Relaxed surfaces of Tm2CdIn5 (P4/mmm)

Miller indices refer to the conventional cell with roughly a = 4.5 Å, c = 9.1 Å. A slab's termination, or an adsorbate's site, needn't be the most stable one. Unless it was free, the lattice is the bulk crystal's, which may come from another functional.

A (112) slab (4 Cd, 20 In and 8 Tm atoms), relaxed in r2SCAN:
32
Lattice="6.4626 0 0 0 11.0819 0 0 0 23.2226" pbc="T T F"
In 3.231 3.608 7.443
In 1.6 0.808 7.482
In 4.862 0.808 7.482
In 1.642 6.362 7.515
In 4.82 6.362 7.515
Cd 0 9.229 7.573
Tm 0 3.604 7.808
Tm 3.231 9.137 7.799
Tm 0 7.353 10.186
In 0 1.726 10.264
Tm 3.231 1.787 10.313
In 1.666 4.589 10.298
In 4.797 4.589 10.298
In 1.619 10.097 10.279
In 4.844 10.097 10.279
Cd 3.231 7.295 10.35
In 1.612 2.644 12.944
In 4.85 2.644 12.944
Cd 0 5.446 12.872
In 1.566 8.153 12.925
In 4.897 8.153 12.925
Tm 0 10.955 12.909
Tm 3.231 5.388 13.036
In 3.231 11.015 12.959
Tm 0 3.605 15.424
Tm 3.231 9.138 15.414
Cd 3.231 3.512 15.649
In 1.631 0.852 15.74
In 4.831 0.852 15.74
In 1.589 6.379 15.707
In 4.874 6.379 15.707
In 0 9.134 15.78

A (113) slab (10 Cd, 50 In and 20 Tm atoms), relaxed in r2SCAN:
80
Lattice="6.4626 0 0 0 26.4586 0 0 0 26.2943" pbc="T T F"
In 3.231 3.271 7.562
Tm 0 3.147 7.83
In 1.627 5.886 8.104
In 4.836 5.886 8.104
In 1.519 19.126 8.286
In 4.943 19.126 8.286
Cd 3.231 21.78 8.643
Cd 0 8.566 8.703
Tm 0 21.8 8.839
Tm 3.231 8.52 8.949
In 1.688 24.462 8.974
In 4.774 24.462 8.974
In 1.581 11.227 9.107
In 4.882 11.227 9.107
In 0 0.577 9.549
Tm 3.231 0.784 9.689
In 3.231 13.973 9.688
Tm 0 13.881 10.029
In 1.595 16.623 10.175
In 4.868 16.623 10.175
In 1.647 3.514 10.419
In 4.815 3.514 10.419
Tm 3.231 19.329 10.89
Cd 3.231 6.148 11.01
Tm 0 6.193 11.031
Cd 0 19.366 11.025
In 1.641 22.08 11.455
In 4.822 22.08 11.455
In 1.619 8.86 11.583
In 4.843 8.86 11.583
Tm 0 24.768 11.946
In 3.231 24.795 11.869
In 0 11.498 12.041
Tm 3.231 11.585 12.085
In 1.594 1.053 12.474
In 4.869 1.053 12.474
In 1.652 14.317 12.645
In 4.81 14.317 12.645
Cd 0 3.758 13.147
Tm 3.231 3.758 13.147
Tm 0 16.988 13.147
Cd 3.231 16.988 13.147
In 1.652 19.658 13.649
In 4.81 19.658 13.649
In 1.594 6.463 13.82
In 4.869 6.463 13.82
Tm 3.231 22.39 14.209
Tm 0 9.207 14.348
In 0 22.477 14.253
In 3.231 9.18 14.425
In 1.619 25.115 14.712
In 4.843 25.115 14.712
In 1.641 11.895 14.839
In 4.822 11.895 14.839
Tm 0 1.323 15.263
Cd 3.231 1.369 15.284
Cd 0 14.609 15.269
Tm 3.231 14.646 15.404
In 1.647 4.003 15.876
In 4.815 4.003 15.876
In 1.595 17.352 16.119
In 4.868 17.352 16.119
Tm 0 20.094 16.265
Tm 3.231 6.733 16.605
In 3.231 20.002 16.607
In 0 6.939 16.745
In 1.581 22.748 17.187
In 4.882 22.748 17.187
In 1.688 9.513 17.321
In 4.774 9.513 17.321
Tm 3.231 25.455 17.345
Tm 0 12.175 17.455
Cd 0 25.409 17.591
Cd 3.231 12.195 17.652
In 1.519 14.849 18.008
In 4.943 14.849 18.008
In 1.627 1.631 18.19
In 4.836 1.631 18.19
Tm 0 4.369 18.464
In 3.231 4.246 18.732

A (100) slab (3 Cd, 15 In and 6 Tm atoms), relaxed in r2SCAN with the first 8 atoms held:
24
Lattice="4.5697 0 0 0 9.0024 0 0 0 26.7243" pbc="T T F"
Cd 2.285 0 12.22
In 0 2.21 12.22
In 2.285 4.501 12.22
In 0 6.793 12.22
Tm 0 0 14.505
In 2.285 2.21 14.505
Tm 0 4.501 14.505
In 2.285 6.793 14.505
In 0 2.295 7.544
In 2.285 4.501 7.538
In 0 6.708 7.544
Cd 2.285 0 7.612
Tm 0 0 9.879
In 2.285 2.253 9.882
In 2.285 6.749 9.882
Tm 0 4.501 10.011
In 0 2.205 16.832
In 2.285 4.501 16.812
In 0 6.798 16.832
Cd 2.285 0 16.859
Tm 0 4.501 19.006
Tm 0 0 19.072
In 2.285 2.238 19.16
In 2.285 6.764 19.16

A (111) slab (8 Cd, 40 In and 16 Tm atoms), relaxed in r2SCAN:
64
Lattice="6.4626 0 0 0 19.1294 0 0 0 27.4652" pbc="T T F"
In 3.231 3.997 7.547
Tm 0 4.067 7.805
In 1.61 1.406 8.317
In 4.853 1.406 8.317
In 1.608 10.894 8.468
In 4.854 10.894 8.468
Cd 3.231 8.415 8.998
Cd 0 18.038 9.009
Tm 0 8.383 9.315
Tm 3.231 18.032 9.375
In 1.678 5.78 9.752
In 4.785 5.78 9.752
In 1.607 15.358 9.788
In 4.856 15.358 9.788
In 3.231 12.765 10.236
In 0 3.089 10.733
Tm 0 12.703 10.707
Tm 3.231 3.14 10.849
In 1.596 0.494 11.471
In 4.866 0.494 11.471
In 1.638 10.019 11.454
In 4.825 10.019 11.454
Tm 3.231 7.361 12.101
Tm 0 16.966 12.112
Cd 0 7.366 12.249
Cd 3.231 16.95 12.29
In 1.643 14.348 12.924
In 4.819 14.348 12.924
In 1.588 4.79 12.971
In 4.875 4.79 12.971
In 0 11.642 13.664
Tm 3.231 11.632 13.656
Tm 0 2.039 13.809
In 3.231 2.029 13.801
In 1.644 8.881 14.494
In 4.819 8.881 14.494
In 1.588 18.452 14.541
In 4.875 18.452 14.541
Cd 3.231 6.305 15.216
Cd 0 15.85 15.175
Tm 0 6.31 15.365
Tm 3.231 15.835 15.353
In 1.593 3.653 16.012
In 4.869 3.653 16.012
In 1.635 13.177 15.994
In 4.828 13.177 15.994
Tm 0 10.531 16.616
In 3.231 10.583 16.732
Tm 3.231 0.968 16.758
In 0 0.906 17.229
In 1.553 7.891 17.713
In 4.909 7.891 17.713
In 1.625 17.442 17.677
In 4.838 17.442 17.677
Tm 0 14.768 18.09
Tm 3.231 5.288 18.15
Cd 0 5.256 18.467
Cd 3.231 14.763 18.456
In 1.623 2.777 18.997
In 4.84 2.777 18.997
In 1.622 12.265 19.148
In 4.841 12.265 19.148
Tm 3.231 9.604 19.661
In 0 9.674 19.918
